Relaxed crystal structures

BaZn3S4 (I-4m2), relaxed in r2SCAN:
{"group": "I-4m2", "cell": {"a": 3.835, "c": 23.512}, "sites": [["Ba", "2c", 0, 0.5, 0.25], ["Zn", "2a", 0, 0, 0], ["Zn", "4e", 0, 0, 0.3866], ["S", "4f", 0, 0.5, 0.0568], ["S", "4f", 0, 0.5, 0.8268]]}

BaZn8S9 (P-4m2), relaxed in r2SCAN:
{"group": "P-4m2", "cell": {"a": 3.823, "c": 25.181}, "sites": [["Ba", "1c", 0.5, 0.5, 0.5], ["Zn", "2g", 0, 0.5, 0.0532], ["Zn", "2g", 0, 0.5, 0.8402], ["Zn", "2g", 0, 0.5, 0.2663], ["Zn", "2g", 0, 0.5, 0.6276], ["S", "1a", 0, 0, 0], ["S", "2f", 0.5, 0.5, 0.1065], ["S", "2e", 0, 0, 0.213], ["S", "2f", 0.5, 0.5, 0.3194], ["S", "2e", 0, 0, 0.4283]]}

Zn3S4 (C2/c), relaxed in r2SCAN:
{"group": "C2/c", "cell": {"a": 5.394, "b": 5.418, "c": 19.378, "beta": 90.44}, "sites": [["Zn", "4e", 0, 0.9922, 0.25], ["Zn", "8f", -0.0032, 0.5027, 0.3897], ["S", "8f", 0.2487, 0.2461, 0.3193], ["S", "8f", 0.8188, 0.1828, 0.4533]]}

BaPr2Zn4S8 (P2/m), relaxed in r2SCAN:
{"group": "P2/m", "cell": {"a": 6.855, "b": 4.026, "c": 13.792, "beta": 89.57}, "sites": [["Ba", "1c", 0, 0, 0.5], ["Pr", "1a", 0, 0, 0], ["Pr", "1e", 0.5, 0.5, 0], ["Zn", "2m", 0.3461, 0, 0.2875], ["Zn", "2n", 0.8272, 0.5, 0.2833], ["S", "2m", 0.334, 0, 0.1185], ["S", "2n", 0.834, 0.5, 0.1157], ["S", "2m", 0.6728, 0, 0.3407], ["S", "2n", 0.1665, 0.5, 0.3419]]}

BaPr2S4 (P2/m), relaxed in r2SCAN:
{"group": "P2/m", "cell": {"a": 7.144, "b": 4.261, "c": 7.721, "beta": 107.34}, "sites": [["Ba", "1g", 0.5, 0, 0.5], ["Pr", "1a", 0, 0, 0], ["Pr", "1e", 0.5, 0.5, 0], ["S", "2m", 0.7289, 0, 0.206], ["S", "2n", 0.2374, 0.5, 0.2181]]}

BaZn2S3 (P-4m2), relaxed in r2SCAN:
{"group": "P-4m2", "cell": {"a": 3.833, "c": 18.255}, "sites": [["Ba", "2f", 0.5, 0.5, 0.3947], ["Zn", "2g", 0, 0.5, 0.0733], ["Zn", "2g", 0, 0.5, 0.7807], ["S", "1a", 0, 0, 0], ["S", "2f", 0.5, 0.5, 0.1465], ["S", "2e", 0, 0, 0.2963], ["S", "1d", 0, 0, 0.5]]}

BaZn7S8 (P-4m2), relaxed in r2SCAN:
{"group": "P-4m2", "cell": {"a": 3.823, "c": 45.147}, "sites": [["Ba", "2e", 0, 0, 0.4574], ["Zn", "2g", 0, 0.5, 0.0298], ["Zn", "2g", 0, 0.5, 0.9107], ["Zn", "2g", 0, 0.5, 0.1488], ["Zn", "2g", 0, 0.5, 0.7917], ["Zn", "2g", 0, 0.5, 0.2677], ["Zn", "2g", 0, 0.5, 0.6728], ["Zn", "2g", 0, 0.5, 0.3864], ["S", "1a", 0, 0, 0], ["S", "2f", 0.5, 0.5, 0.0595], ["S", "2e", 0, 0, 0.1191], ["S", "2f", 0.5, 0.5, 0.1786], ["S", "2e", 0, 0, 0.238], ["S", "2f", 0.5, 0.5, 0.2975], ["S", "2e", 0, 0, 0.3568], ["S", "2f", 0.5, 0.5, 0.4176], ["S", "1c", 0.5, 0.5, 0.5]]}
